Relaxed surfaces of ScTiN2 (R-3m)

Miller indices refer to the conventional cell with roughly a = 3.1 Å, c = 15.1 Å. A slab's termination, or an adsorbate's site, needn't be the most stable one. Unless it was free, the lattice is the bulk crystal's, which may come from another functional.

A (10-14) slab (14 N, 7 Sc and 7 Ti atoms), relaxed in r2SCAN:
28
Lattice="3.0683 0 0 0 6.17 0 0 0 28.0325" pbc="T T F"
Sc 1.534 1.587 7.503
N 0 3.226 7.467
N 0 6.148 7.502
Ti 1.534 4.693 7.657
N 1.534 4.713 9.611
Ti 0 0.071 9.69
N 1.534 1.528 9.662
Sc 0 3.091 9.691
N 0 0.069 11.813
Ti 1.534 1.551 11.82
Sc 1.534 4.647 11.837
N 0 3.048 11.896
Sc 0 0 14.016
N 1.534 1.603 13.98
Ti 0 3.085 14.016
N 1.534 4.567 14.052
N 0 3.122 16.137
Sc 1.534 1.523 16.196
Ti 1.534 4.619 16.213
N 0 6.101 16.22
Sc 0 3.079 18.342
Ti 0 6.099 18.342
N 1.534 1.457 18.422
N 1.534 4.642 18.371
Ti 1.534 1.477 20.376
N 0 0.022 20.53
Sc 1.534 4.583 20.53
N 0 2.944 20.566
